Relaxed surfaces of Tl2Hf5B8 (P-6m2)

Miller indices refer to the conventional cell with roughly a = 3.2 Å, c = 43.8 Å. A slab's termination, or an adsorbate's site, needn't be the most stable one. Unless it was free, the lattice is the bulk crystal's, which may come from another functional.

A (0001) slab (16 B, 10 Hf and 4 Tl atoms), relaxed in r2SCAN with the first 26 atoms held:
30
Lattice="3.1681 0 0 -1.5841 2.7437 0 0 0 55.8223" pbc="T T F"
B 1.584 0.915 11.766
B 0 1.829 11.772
Hf 0 0 13.507
B 1.584 0.915 15.239
B 0 1.829 15.24
Hf 0 0 16.969
B 1.584 0.915 18.7
B 0 1.829 18.699
Hf 0 0 20.435
B 1.584 0.915 22.172
B 0 1.829 22.163
Hf 0 0 23.824
Tl 0 1.829 26.344
Hf 0 0 28.863
B 1.584 0.915 30.515
B 0 1.829 30.525
Hf 0 0 32.252
B 1.584 0.915 33.988
B 0 1.829 33.989
Hf 0 0 35.719
B 1.584 0.915 37.449
B 0 1.829 37.448
Hf 0 0 39.181
B 1.584 0.915 40.921
B 0 1.829 40.915
Hf 0 0 42.581
Tl 0 1.829 7.498
Hf 0 0 10.11
Tl 0 1.829 45.169
Tl 0 1.829 48.237

A (0001) slab (32 B, 20 Hf and 8 Tl atoms), relaxed in r2SCAN with the first 54 atoms held:
60
Lattice="3.1681 0 0 0 5.4873 0 0 0 58.9572" pbc="T T F"
Hf 0 0 13.242
Hf 1.584 2.744 13.242
B 1.584 0.915 14.901
B 0 1.829 14.907
B 0 3.658 14.901
B 1.584 4.573 14.907
Hf 0 0 16.642
Hf 1.584 2.744 16.642
B 1.584 0.915 18.374
B 0 1.829 18.375
B 0 3.658 18.374
B 1.584 4.573 18.375
Hf 0 0 20.104
Hf 1.584 2.744 20.104
B 1.584 0.915 21.835
B 0 1.829 21.834
B 0 3.658 21.835
B 1.584 4.573 21.834
Hf 0 0 23.57
Hf 1.584 2.744 23.57
B 1.584 0.915 25.307
B 0 1.829 25.298
B 0 3.658 25.307
B 1.584 4.573 25.298
Hf 0 0 26.959
Hf 1.584 2.744 26.959
Tl 0 1.829 29.479
Tl 1.584 4.573 29.479
Hf 0 0 31.998
Hf 1.584 2.744 31.998
B 1.584 0.915 33.65
B 0 1.829 33.659
B 0 3.658 33.65
B 1.584 4.573 33.659
Hf 0 0 35.387
Hf 1.584 2.744 35.387
B 1.584 0.915 37.122
B 0 1.829 37.124
B 0 3.658 37.122
B 1.584 4.573 37.124
Hf 0 0 38.854
Hf 1.584 2.744 38.854
B 1.584 0.915 40.583
B 0 1.829 40.582
B 0 3.658 40.583
B 1.584 4.573 40.582
Hf 0 0 42.316
Hf 1.584 2.744 42.316
B 0 1.829 44.05
B 1.584 4.573 44.05
B 1.584 0.915 44.056
B 0 3.658 44.056
Hf 0 0 45.715
Hf 1.584 2.744 45.715
Tl 1.584 2.844 7.941
Tl 0 1.749 10.628
Tl 1.584 4.521 10.626
Tl 0 1.777 48.331
Tl 1.584 4.493 48.33
Tl 0 0.1 51.016

A (10-17) slab (80 B, 50 Hf and 20 Tl atoms), relaxed in r2SCAN with the first 50 atoms held:
150
Lattice="3.1681 0 0 1.5841 47.9697 0 0 0 27.5352" pbc="T T F"
B 3.168 31.81 11.545
Tl 1.584 12.507 12.093
Tl 3.168 19.351 12.09
B 3.168 23.993 12.122
Tl 1.584 39.914 12.091
B 1.584 44.469 12.086
B 1.584 3.951 12.347
Hf 1.584 22.106 12.295
Hf 3.168 42.589 12.262
B 1.584 31.445 12.383
Hf 3.168 2 12.493
Hf 3.168 29.493 12.528
B 1.584 0.048 12.638
Hf 1.584 9.386 12.726
B 1.584 27.542 12.674
Hf 1.584 36.873 12.759
B 3.168 7.494 12.897
B 3.168 34.985 12.932
Tl 1.584 15.38 13.349
B 3.168 27.175 13.512
B 1.584 47.651 13.476
Hf 3.168 45.695 13.619
B 1.584 7.133 13.738
Hf 1.584 25.222 13.656
B 3.168 23.266 13.8
B 1.584 34.627 13.774
B 1.584 43.745 13.765
Hf 3.168 5.172 13.879
Hf 3.168 32.669 13.916
B 1.584 3.218 14.023
B 1.584 30.712 14.059
Tl 3.168 11.409 14.608
Tl 1.584 18.253 14.604
B 1.584 22.894 14.636
Tl 3.168 38.816 14.606
B 3.168 43.371 14.6
Hf 3.168 21.008 14.809
Hf 1.584 41.491 14.776
B 3.168 2.853 14.861
B 3.168 30.347 14.898
Hf 1.584 0.901 15.007
Hf 1.584 28.394 15.042
Hf 3.168 8.288 15.24
B 3.168 26.444 15.188
B 1.584 46.92 15.152
Hf 3.168 35.775 15.273
B 1.584 6.395 15.411
B 1.584 33.886 15.446
Tl 3.168 14.282 15.863
B 3.168 46.552 15.99
Hf 1.584 11.01 7.324
Hf 3.168 31.569 7.607
Hf 1.584 38.826 7.692
B 1.584 29.811 7.781
B 1.584 2.004 7.904
B 3.168 9.521 7.975
B 3.168 37.168 8.003
B 3.168 1.811 8.363
B 3.168 29.358 8.448
Tl 3.167 13.302 8.457
Hf 3.168 47.751 8.643
B 1.584 9.154 8.708
Hf 1.584 27.429 8.676
B 1.584 36.737 8.713
Hf 3.168 7.235 8.9
B 3.168 25.603 8.897
Hf 3.168 34.841 8.942
B 1.584 45.95 8.876
Tl 1.583 20.9 8.996
B 1.584 32.877 9.032
B 1.584 5.457 9.136
Tl 3.168 41.114 9.07
Tl 1.588 17.99 9.461
B 1.584 25.141 9.547
B 3.168 45.515 9.525
B 3.168 5.045 9.84
Hf 3.168 23.319 9.791
Hf 1.584 43.695 9.788
B 3.168 32.514 9.86
Hf 1.584 3.105 9.973
B 3.168 1.108 10.114
Hf 1.584 30.595 10.067
Hf 3.168 10.461 10.155
B 3.168 28.625 10.165
Hf 3.168 37.999 10.249
B 1.584 8.533 10.381
B 1.584 36.08 10.422
Tl 3.178 15.408 10.516
B 1.584 0.75 10.953
B 1.584 28.259 10.996
B 3.168 8.199 11.215
Hf 3.168 26.339 11.199
B 3.168 35.711 11.244
Hf 1.584 46.786 11.156
B 1.584 24.39 11.303
B 3.168 44.833 11.269
Hf 1.584 6.258 11.436
Hf 1.584 33.758 11.398
B 3.168 4.313 11.524
B 1.584 26.07 16.012
Hf 3.168 24.124 16.104
Hf 1.584 44.604 16.142
B 3.168 6.018 16.242
Hf 1.584 4.06 16.337
B 1.584 22.19 16.322
B 3.168 33.543 16.287
B 3.168 42.661 16.3
Hf 1.584 31.569 16.376
B 3.168 2.136 16.539
B 3.168 29.631 16.582
B 3.168 21.829 17.149
B 1.584 42.265 17.116
Tl 1.584 37.723 17.169
Tl 1.584 10.45 17.307
Hf 1.584 19.903 17.335
Hf 3.168 40.389 17.291
B 1.584 1.773 17.371
B 1.584 29.267 17.417
Hf 1.584 47.767 17.469
Tl 3.169 17.154 17.572
Hf 3.168 27.268 17.566
B 1.584 25.324 17.705
B 3.168 45.843 17.681
Hf 1.584 7.1 17.755
Hf 1.584 34.641 17.853
B 3.168 5.255 17.973
B 3.168 32.802 17.999
B 3.168 24.899 18.407
B 1.584 45.48 18.508
B 1.584 4.807 18.634
Hf 1.584 23.114 18.64
Hf 3.168 43.505 18.608
B 1.584 32.359 18.655
B 3.168 21.173 18.82
B 1.584 41.598 18.837
Hf 3.168 2.978 18.859
Tl 1.588 13.941 18.863
Hf 3.168 30.581 18.896
B 1.584 1.039 19.087
B 1.584 28.552 19.171
B 1.585 20.759 19.534
B 3.168 41.118 19.535
B 3.168 28.358 19.633
B 3.168 0.587 19.753
Tl 3.168 8.965 19.781
Tl 3.168 36.688 19.772
Hf 1.584 39.46 19.898
Hf 3.168 46.798 19.932
Hf 3.169 19.207 20.094
Tl 1.584 16.542 20.526

A (10-18) slab (80 B, 50 Hf and 20 Tl atoms), relaxed in r2SCAN with the first 76 atoms held:
150
Lattice="3.1681 0 0 0 49.1325 0 0 0 29.4484" pbc="T T F"
Hf 1.584 27.262 11.725
Hf 1.584 2.905 11.83
Tl 0 13.126 11.822
B 0 25.307 11.771
Tl 0 37.693 11.822
B 0 0.946 11.874
B 0 42.242 12.05
Hf 1.584 40.355 12.13
Hf 0 34.621 12.333
B 1.584 32.727 12.409
Hf 0 22.939 12.633
B 1.584 24.898 12.589
B 1.584 0.538 12.692
B 1.584 20.979 12.677
Hf 0 47.714 12.738
B 1.584 45.758 12.783
Tl 1.584 9.096 12.877
Tl 0 15.931 13.223
B 0 32.326 13.232
Hf 1.584 5.947 13.348
B 0 28.402 13.316
Hf 1.584 30.364 13.274
B 0 4.048 13.423
B 0 20.565 13.492
Hf 1.584 18.672 13.569
Hf 1.584 43.388 13.644
B 0 45.348 13.601
B 0 41.433 13.69
B 1.584 27.994 14.135
B 1.584 3.645 14.244
B 1.584 24.081 14.226
Hf 0 26.037 14.18
Hf 0 1.679 14.284
Tl 1.584 11.901 14.277
Tl 1.584 36.467 14.277
B 1.584 48.853 14.328
B 1.584 41.016 14.504
Hf 0 39.13 14.584
Hf 1.584 33.396 14.788
B 0 31.501 14.864
B 0 23.672 15.044
B 0 19.754 15.131
Hf 1.584 21.714 15.088
B 0 48.445 15.147
B 0 44.532 15.238
Hf 1.584 46.489 15.192
Tl 0 7.87 15.331
Tl 1.584 14.705 15.677
Hf 0 29.138 15.729
B 1.584 31.101 15.686
Hf 0 4.721 15.803
B 1.584 27.176 15.771
B 1.584 2.822 15.877
B 1.584 19.339 15.947
Hf 0 17.446 16.024
B 1.584 40.207 16.145
Hf 0 42.162 16.098
B 1.584 44.123 16.055
Hf 1.584 24.811 16.635
B 0 26.768 16.59
Hf 1.584 0.454 16.739
B 0 2.419 16.698
Tl 0 10.675 16.732
B 0 22.856 16.681
Tl 0 35.241 16.732
B 0 47.627 16.783
Hf 1.584 37.904 17.039
B 0 39.791 16.959
Hf 0 32.17 17.243
B 1.584 30.275 17.319
Hf 0 20.488 17.543
B 1.584 22.446 17.498
B 1.584 18.528 17.586
Hf 0 45.263 17.647
B 1.584 47.219 17.602
B 1.584 43.307 17.692
B 1.584 34.949 7.827
Hf 1.584 8.129 8.342
B 0 34.727 8.268
Hf 1.584 32.666 8.392
B 0 30.861 8.538
B 0 6.483 8.643
B 1.584 30.392 9.18
B 1.584 6.006 9.315
Hf 0 28.436 9.279
Hf 0 4.054 9.391
B 1.584 26.625 9.418
B 1.584 2.237 9.513
Tl 0 10.376 9.931
Hf 1.584 35.806 9.928
B 0 33.903 9.952
B 0 26.115 10.062
B 0 1.74 10.163
Hf 1.584 24.165 10.209
B 0 22.306 10.319
Hf 1.584 48.903 10.303
B 0 47.078 10.433
Tl 1.584 17.274 10.53
B 1.584 33.504 10.769
Hf 0 7.191 10.91
B 1.584 29.596 10.854
Hf 0 31.565 10.865
B 1.584 5.248 10.955
B 1.584 21.812 10.951
Hf 0 19.962 11.124
B 1.584 46.566 11.076
Hf 0 44.59 11.224
B 1.584 42.721 11.352
B 0 29.192 11.668
B 0 4.844 11.766
Tl 1.584 6.502 18.042
Hf 1.584 27.885 18.138
B 0 29.863 18.132
Hf 1.584 3.373 18.297
B 0 25.958 18.286
B 0 1.533 18.414
B 0 18.144 18.41
Hf 1.584 16.222 18.504
Hf 1.584 40.937 18.51
B 0 42.901 18.516
B 0 38.995 18.619
Tl 0 13.495 18.704
B 1.584 25.457 18.938
B 1.584 1.045 19.058
Hf 0 23.624 19.068
B 1.584 21.667 19.202
Hf 0 48.335 19.169
Tl 1.584 33.999 19.279
B 1.584 46.383 19.314
B 1.584 38.563 19.426
Hf 0 36.666 19.467
Tl 1.584 10.497 19.718
Hf 1.584 30.96 19.66
B 0 21.168 19.855
B 0 17.427 20.046
Hf 1.584 19.367 19.983
B 0 45.87 19.954
Hf 1.584 44.047 20.083
B 0 42.074 20.215
Tl 0 4.614 20.684
B 1.584 16.989 20.743
Tl 0 7.735 20.806
B 1.584 41.566 20.85
Hf 0 39.742 20.986
B 1.584 37.768 21.092
Hf 0 15.428 21.251
Tl 1.584 12.775 21.737
B 0 37.225 21.746
Tl 0 32.735 21.799
Hf 1.584 35.558 22.023

A (10-18) slab (80 B, 50 Hf and 20 Tl atoms), relaxed in r2SCAN with the first 86 atoms held:
150
Lattice="3.1681 0 0 0 49.1325 0 0 0 29.9488" pbc="T T F"
B 0 31.026 11.65
B 0 27.108 11.738
Hf 1.584 29.068 11.694
B 0 2.754 11.844
Hf 1.584 4.71 11.799
B 0 6.667 11.753
Tl 0 15.225 11.938
Tl 1.584 22.06 12.284
Hf 0 36.492 12.335
B 1.584 38.455 12.293
Hf 0 12.075 12.409
B 1.584 34.53 12.377
B 1.584 10.176 12.483
Hf 0 24.8 12.63
B 1.584 26.694 12.553
Hf 0 0.384 12.705
B 1.584 2.344 12.662
B 1.584 47.562 12.751
Hf 1.584 32.165 13.241
B 0 34.123 13.196
Hf 1.584 7.808 13.345
B 0 9.773 13.304
Tl 0 18.029 13.338
B 0 30.21 13.287
Tl 0 42.595 13.338
B 0 5.849 13.389
Hf 1.584 45.258 13.645
B 0 47.145 13.565
Hf 0 39.524 13.849
B 1.584 37.629 13.925
Hf 0 27.842 14.149
B 1.584 29.8 14.105
B 1.584 5.441 14.208
B 1.584 25.882 14.192
B 1.584 1.528 14.299
Hf 0 3.485 14.253
Tl 1.584 13.999 14.392
Tl 0 20.834 14.738
B 0 37.229 14.747
B 0 33.304 14.832
Hf 1.584 35.266 14.789
B 0 8.951 14.938
Hf 1.584 10.849 14.864
B 0 25.468 15.008
B 0 1.119 15.116
Hf 1.584 23.575 15.085
B 0 46.336 15.206
Hf 1.584 48.29 15.159
B 1.584 28.984 15.741
Hf 0 30.94 15.696
B 1.584 32.897 15.651
B 1.584 4.623 15.844
Hf 0 6.582 15.8
B 1.584 8.548 15.759
Tl 1.584 16.804 15.793
Tl 1.584 41.37 15.793
B 1.584 45.919 16.02
Hf 0 44.033 16.1
Hf 1.584 38.298 16.303
B 0 36.404 16.38
B 0 24.656 16.647
Hf 1.584 26.616 16.604
B 0 28.575 16.559
Hf 1.584 2.259 16.708
B 0 4.215 16.662
B 0 0.303 16.753
Tl 0 12.773 16.847
Tl 1.584 19.608 17.193
Hf 0 34.041 17.244
B 1.584 36.003 17.202
Hf 0 9.624 17.319
B 1.584 32.079 17.287
B 1.584 7.725 17.393
Hf 0 22.349 17.539
B 1.584 24.242 17.463
Hf 0 47.065 17.614
B 1.584 49.026 17.571
B 1.584 45.11 17.66
B 0 31.671 18.105
B 0 7.322 18.214
Tl 0 15.578 18.247
B 0 27.759 18.196
Hf 1.584 29.714 18.15
Tl 0 40.144 18.247
B 0 3.397 18.298
Hf 1.584 5.356 18.255
Hf 0 14.16 7.309
B 1.584 12.546 7.697
B 0 12.092 8.387
Hf 1.584 10.153 8.469
B 0 8.353 8.606
Tl 1.584 16.398 8.814
Hf 0 41.739 8.893
B 1.584 40.09 9.133
B 1.584 7.86 9.252
Hf 0 5.895 9.366
B 1.584 4.076 9.491
B 0 39.609 9.813
Hf 1.584 13.295 9.944
Hf 1.584 37.653 9.908
B 0 11.355 10.026
B 0 35.822 10.015
B 0 3.569 10.138
Hf 1.584 1.616 10.281
Tl 1.584 43.96 10.414
B 0 48.887 10.384
Tl 1.584 19.099 10.562
B 1.584 35.326 10.667
B 1.584 10.962 10.838
Hf 0 33.351 10.812
B 1.584 7.055 10.928
Hf 0 9.014 10.946
B 1.584 31.533 10.961
B 1.584 48.387 11.008
Hf 0 46.546 11.202
Hf 1.584 40.784 11.415
B 0 38.839 11.462
Hf 1.584 42.797 18.54
B 0 44.696 18.484
Hf 0 36.989 18.844
B 1.584 35.135 18.922
B 1.584 2.889 18.988
Hf 0 25.41 19.003
B 1.584 27.366 19.017
Hf 0 1.069 19.138
B 1.584 23.464 19.117
B 1.584 48.22 19.29
Tl 1.584 11.536 19.513
B 0 34.628 19.559
Hf 1.584 32.798 19.674
B 0 30.845 19.808
B 0 23.058 19.921
B 0 47.712 19.935
Hf 1.584 21.129 20.01
B 0 43.915 20.143
Hf 1.584 45.881 20.053
Tl 0 18.376 20.194
B 1.584 30.338 20.456
Hf 0 28.524 20.586
B 1.584 26.566 20.695
Tl 1.584 38.975 20.805
B 1.584 43.386 20.811
Hf 0 41.734 21.102
Tl 1.584 15.206 21.225
B 0 26.066 21.338
Hf 1.584 24.274 21.484
B 0 22.332 21.555
B 1.584 21.886 22.249
Hf 0 20.316 22.751
Tl 1.584 17.629 23.163

A (10-17) slab (80 B, 50 Hf and 20 Tl atoms), relaxed in r2SCAN with the first 77 atoms held:
150
Lattice="3.1681 0 0 1.5841 47.9697 0 0 0 29.6543" pbc="T T F"
Tl 3.168 15.803 11.896
Tl 1.584 22.647 11.892
B 1.584 27.288 11.924
Tl 3.168 43.21 11.894
B 3.168 47.765 11.888
B 3.168 7.247 12.15
Hf 3.168 25.402 12.098
Hf 1.584 45.885 12.065
B 3.168 34.741 12.186
Hf 1.584 5.295 12.295
Hf 1.584 32.788 12.331
B 3.168 3.344 12.441
Hf 3.168 12.682 12.528
B 3.168 30.838 12.477
Hf 3.168 40.168 12.561
B 1.584 10.789 12.7
B 1.584 38.28 12.734
Tl 3.168 18.676 13.151
B 1.584 2.977 13.278
B 1.584 30.47 13.314
Hf 3.168 1.021 13.422
B 3.168 10.429 13.54
Hf 3.168 28.517 13.459
B 1.584 26.562 13.603
B 3.168 37.922 13.576
B 3.168 47.041 13.568
Hf 1.584 8.468 13.681
Hf 1.584 35.964 13.719
B 3.168 6.513 13.825
B 3.168 34.007 13.862
Tl 1.584 14.704 14.41
Tl 3.168 21.548 14.406
B 3.168 26.19 14.438
Tl 1.584 42.111 14.408
B 1.584 46.666 14.402
Hf 1.584 24.303 14.612
Hf 3.168 44.786 14.579
B 1.584 6.148 14.664
B 1.584 33.642 14.7
Hf 3.168 4.197 14.809
Hf 3.168 31.69 14.845
B 1.584 2.245 14.955
Hf 1.584 11.583 15.042
B 1.584 29.739 14.991
Hf 1.584 39.07 15.075
B 3.168 9.691 15.214
B 3.168 37.182 15.248
Tl 1.584 17.577 15.665
B 3.168 1.878 15.792
B 3.168 29.372 15.828
Hf 3.168 47.892 15.936
Hf 1.584 27.419 15.973
B 1.584 9.33 16.054
B 3.168 25.463 16.117
B 1.584 36.824 16.09
B 1.584 45.942 16.082
Hf 3.168 7.369 16.196
Hf 3.168 34.866 16.233
B 1.584 5.415 16.34
B 1.584 32.909 16.376
Tl 3.168 13.606 16.924
Tl 1.584 20.45 16.92
Tl 3.168 41.013 16.922
B 3.168 45.568 16.916
B 1.584 25.091 16.952
Hf 3.168 23.205 17.126
Hf 1.584 43.688 17.093
B 3.168 5.05 17.178
B 3.168 32.544 17.214
Hf 1.584 3.098 17.324
Hf 1.584 30.591 17.359
B 3.168 1.147 17.469
B 3.168 28.641 17.505
Hf 3.168 10.485 17.557
Hf 3.168 37.971 17.59
B 1.584 8.592 17.728
B 1.584 36.083 17.763
Hf 3.168 14.491 7.318
B 1.584 12.902 7.796
B 1.584 40.265 8.043
B 3.168 12.488 8.509
B 3.168 40.067 8.497
Hf 1.584 10.555 8.692
Tl 1.585 16.797 8.705
Hf 1.584 38.014 8.724
B 3.168 8.763 8.92
B 3.168 36.218 8.964
B 1.584 8.304 9.589
B 1.584 35.783 9.63
Hf 3.168 6.345 9.805
Hf 3.168 33.833 9.834
B 1.584 4.533 10.026
Hf 1.584 13.77 10.001
B 1.584 32.026 10.06
Hf 1.584 41.23 10.098
B 3.168 11.837 10.184
B 3.168 39.331 10.219
Tl 1.581 19.564 10.337
B 3.168 4.058 10.696
B 3.168 31.547 10.731
Hf 1.584 2.096 10.945
B 1.584 11.488 11.016
Hf 1.584 29.587 10.981
B 1.584 38.974 11.056
B 3.168 0.236 11.167
Hf 3.168 9.547 11.224
B 3.168 27.73 11.206
B 1.584 7.59 11.307
B 1.584 35.079 11.344
Hf 3.168 37.046 11.251
B 1.584 0.788 18.314
B 1.584 28.297 18.344
B 3.168 8.145 18.444
Tl 3.193 16.349 18.431
Hf 3.168 26.343 18.43
Hf 1.584 46.795 18.407
B 1.584 24.403 18.645
B 3.168 35.714 18.596
B 3.168 44.861 18.616
Hf 1.584 6.296 18.677
Hf 1.584 33.74 18.702
B 3.168 4.325 18.929
B 3.168 31.825 18.946
B 1.584 44.472 19.443
B 3.168 24.044 19.469
Tl 1.584 39.904 19.53
B 1.584 3.845 19.595
Tl 1.585 12.489 19.642
B 1.584 31.362 19.626
Hf 3.168 42.579 19.582
Hf 1.584 22.121 19.674
Hf 3.168 2.024 19.817
Hf 3.168 29.54 19.85
B 1.584 0.053 20.052
Tl 3.17 19.397 20.081
B 1.584 27.595 20.062
Hf 1.584 36.888 20.065
B 3.168 27.131 20.729
B 1.584 47.549 20.712
Hf 3.168 45.732 20.94
Hf 1.584 25.351 20.966
B 3.168 23.418 21.139
B 1.584 43.764 21.148
Tl 1.613 16.394 21.392
B 3.168 43.254 21.829
B 1.584 23.024 21.861
Tl 3.168 38.771 22.111
Hf 1.584 41.604 22.191
Hf 3.167 21.511 22.493
Tl 1.581 18.898 23.14

A (10-16) slab (80 B, 50 Hf and 20 Tl atoms), relaxed in r2SCAN with the first 91 atoms held:
150
Lattice="3.1681 0 0 0 46.9386 0 0 0 31.6021" pbc="T T F"
B 0 38.541 12.061
B 1.584 31.086 12.198
B 0 7.834 12.28
Hf 1.584 36.594 12.308
B 1.584 0.378 12.417
Hf 0 13.281 12.366
Hf 0 29.143 12.447
Hf 1.584 5.893 12.529
B 1.584 11.401 12.639
B 0 34.647 12.555
Tl 0 19.3 12.667
B 1.584 27.199 12.696
Tl 1.584 42.769 12.667
Hf 0 45.449 12.694
B 0 3.952 12.779
B 1.584 34.328 13.412
B 0 11.086 13.497
B 0 26.872 13.55
Hf 1.584 39.768 13.497
B 1.584 3.63 13.635
Hf 1.584 9.135 13.743
Hf 0 32.386 13.662
Tl 0 22.235 13.767
Hf 1.584 24.997 13.824
B 0 37.891 13.77
Hf 0 1.684 13.883
B 1.584 30.446 13.912
B 0 7.191 13.992
Tl 1.584 15.402 14.137
B 1.584 46.684 14.133
B 1.584 37.579 14.63
B 1.584 6.871 14.849
B 0 30.124 14.768
Hf 1.584 12.319 14.936
Hf 0 35.632 14.877
Hf 1.584 28.181 15.017
B 0 46.355 14.987
Hf 0 4.93 15.099
B 1.584 33.685 15.125
B 0 10.438 15.208
Tl 1.584 18.337 15.237
Tl 0 41.807 15.237
B 1.584 2.99 15.348
B 0 26.236 15.265
Hf 1.584 44.487 15.264
B 0 33.365 15.982
B 1.584 10.123 16.067
B 1.584 25.91 16.119
Hf 0 38.806 16.066
B 0 2.668 16.204
Hf 1.584 31.423 16.231
Hf 0 8.173 16.313
Tl 1.584 21.273 16.336
B 1.584 36.929 16.34
Hf 0 24.035 16.394
Hf 1.584 0.722 16.452
B 0 29.484 16.481
B 1.584 6.229 16.561
Tl 0 14.439 16.707
B 0 45.722 16.703
B 0 36.617 17.199
B 1.584 29.162 17.337
B 0 5.909 17.418
Hf 1.584 34.67 17.447
Hf 0 11.357 17.505
Hf 0 27.219 17.586
B 1.584 45.393 17.556
Hf 1.584 3.968 17.668
B 0 32.723 17.694
B 1.584 9.476 17.778
Tl 0 17.375 17.806
B 1.584 25.274 17.834
Tl 1.584 40.844 17.806
Hf 0 43.525 17.833
B 0 2.027 17.918
B 0 9.161 18.636
B 1.584 32.403 18.551
Hf 1.584 37.843 18.635
B 0 24.948 18.689
B 1.584 1.706 18.774
Hf 0 30.461 18.8
Hf 1.584 7.21 18.882
Tl 0 20.311 18.905
B 0 35.967 18.909
Hf 1.584 23.073 18.963
Hf 0 46.699 19.022
B 0 5.267 19.131
B 1.584 28.521 19.051
Tl 1.584 13.477 19.276
B 1.584 44.76 19.272
B 1.584 35.655 19.769
B 1.584 13.101 7.832
B 0 12.929 8.301
Hf 1.584 10.905 8.644
B 0 9.13 8.984
B 0 39.642 8.972
B 1.584 39.472 9.435
B 1.584 8.732 9.675
Hf 1.584 14.197 9.828
Hf 0 37.427 9.763
Hf 0 6.798 9.981
B 0 12.306 10.072
B 1.584 35.636 10.089
B 1.584 5.009 10.303
B 0 35.24 10.789
B 1.584 11.999 10.927
B 0 4.568 11.001
Hf 0 40.718 10.971
Tl 0 16.538 11.117
Hf 1.584 33.3 11.116
Hf 0 10.081 11.222
B 1.584 38.832 11.195
Hf 1.584 2.622 11.354
B 1.584 8.125 11.421
B 0 31.518 11.459
B 0 0.777 11.674
B 1.584 4.853 19.876
B 0 28.225 19.908
Hf 1.584 10.413 19.992
Hf 0 33.68 19.973
Hf 1.584 26.276 20.098
B 0 44.426 20.137
Hf 0 3.036 20.211
B 1.584 31.779 20.32
B 0 24.349 20.416
Hf 1.584 42.545 20.379
Tl 0 39.875 20.47
B 1.584 1.082 20.573
Tl 1.584 16.301 20.594
B 0 31.355 21.024
Hf 0 36.898 21.168
B 0 0.641 21.264
B 1.584 24.034 21.258
Hf 1.584 29.545 21.343
Hf 0 22.121 21.562
Hf 1.584 45.766 21.572
B 0 27.611 21.661
B 0 43.812 21.88
Tl 0 12.184 22.073
Tl 1.584 19.42 22.1
B 1.584 27.184 22.351
B 1.584 43.34 22.588
Hf 0 25.416 22.682
B 1.584 23.496 22.957
Hf 0 41.711 23.036
Tl 1.584 38.882 23.11
Tl 0 16.504 23.554
B 0 23.139 23.7
Hf 1.584 21.661 24.408
Tl 0 19.082 25.191

A (10-15) slab (64 B, 40 Hf and 16 Tl atoms), relaxed in r2SCAN with the first 62 atoms held:
120
Lattice="3.1681 0 0 1.5841 46.0481 0 0 0 28.9653" pbc="T T F"
B 1.584 2.665 11.896
Hf 1.584 27.255 11.905
B 3.168 6.24 12.053
Hf 3.168 0.736 12.252
B 3.168 25.327 12.262
Hf 3.168 37.921 12.36
B 3.168 32.485 12.58
B 3.168 44.862 12.61
Hf 1.584 11.413 12.71
Tl 1.584 17.439 12.674
B 1.584 36.063 12.738
B 1.584 5.969 12.927
Hf 1.584 30.56 12.937
B 3.168 9.55 13.086
B 1.584 25.049 13.133
Hf 3.168 4.045 13.284
B 3.168 28.637 13.295
Hf 3.168 23.192 13.512
B 1.584 44.581 13.48
B 1.584 2.121 13.642
Tl 1.584 20.431 13.608
B 3.168 35.799 13.614
Hf 3.168 42.732 13.861
B 1.584 9.284 13.961
Hf 1.584 33.869 13.969
Tl 1.584 40.054 13.984
B 1.584 28.364 14.167
Hf 3.168 7.35 14.316
B 3.168 31.939 14.325
Tl 3.168 13.629 14.359
B 3.168 1.848 14.515
Hf 3.168 26.438 14.524
B 1.584 5.423 14.673
B 1.584 24.51 14.881
Hf 3.168 45.967 14.871
Hf 1.584 37.104 14.979
B 1.584 31.667 15.199
B 1.584 44.045 15.229
Hf 3.168 10.595 15.329
Tl 3.168 16.621 15.293
B 3.168 35.246 15.357
B 3.168 5.152 15.546
Hf 3.168 29.742 15.556
B 1.584 8.733 15.706
B 3.168 24.231 15.752
Hf 1.584 3.228 15.904
B 1.584 27.82 15.914
Hf 1.584 22.375 16.131
B 3.168 43.764 16.099
Tl 3.168 19.614 16.227
B 1.584 34.982 16.233
B 3.168 1.304 16.261
Hf 1.584 41.914 16.48
B 3.168 8.466 16.58
Hf 3.168 33.051 16.589
Tl 3.168 39.237 16.603
B 3.168 27.546 16.787
Hf 1.584 6.533 16.935
B 1.584 31.121 16.944
Tl 1.584 12.811 16.978
B 1.584 1.03 17.134
Hf 1.584 25.62 17.144
B 1.584 37.465 7.817
B 3.168 10.969 8.174
B 3.168 37.327 8.301
B 1.584 10.826 8.66
Hf 1.584 35.333 8.77
Hf 3.168 8.834 9.116
B 3.168 33.584 9.221
B 1.584 7.081 9.563
Hf 1.584 38.664 9.734
B 1.584 33.235 9.93
Hf 3.168 12.177 10.099
B 3.168 36.815 10.113
B 3.168 6.722 10.269
Hf 3.168 31.331 10.342
B 1.584 45.527 10.315
B 1.584 10.312 10.468
Hf 1.584 4.806 10.703
B 1.584 29.564 10.766
B 3.168 45.371 10.802
B 1.584 36.561 10.984
Tl 3.168 40.928 10.985
B 3.168 3.034 11.132
B 3.168 10.051 11.337
Tl 1.585 14.566 11.303
Hf 1.584 43.483 11.284
Hf 3.168 34.671 11.404
B 3.168 29.159 11.477
Hf 1.584 8.157 11.747
B 1.584 32.73 11.71
B 3.168 4.632 17.366
Hf 1.584 45.141 17.435
B 3.168 23.713 17.521
Hf 3.168 36.298 17.566
B 3.168 30.756 17.708
Hf 1.584 9.804 17.871
B 3.168 43.255 17.852
B 1.584 4.231 18.078
Tl 1.584 15.765 18.055
Hf 1.584 28.961 18.142
B 1.584 23.427 18.384
Hf 3.168 2.428 18.489
B 3.168 27.037 18.614
Hf 3.168 21.528 18.715
B 1.584 42.985 18.711
B 1.584 0.51 18.937
Hf 3.168 41.16 19.101
Tl 1.582 18.76 19.22
B 1.584 26.638 19.33
Tl 1.584 38.422 19.336
B 3.168 0.13 19.641
Hf 3.168 24.86 19.738
Tl 3.167 11.793 19.85
Hf 3.168 44.428 19.998
B 1.584 22.925 20.13
B 3.168 22.535 20.855
Tl 3.169 15.095 21.004
Hf 1.584 20.959 21.448
Tl 3.167 18.212 22.178
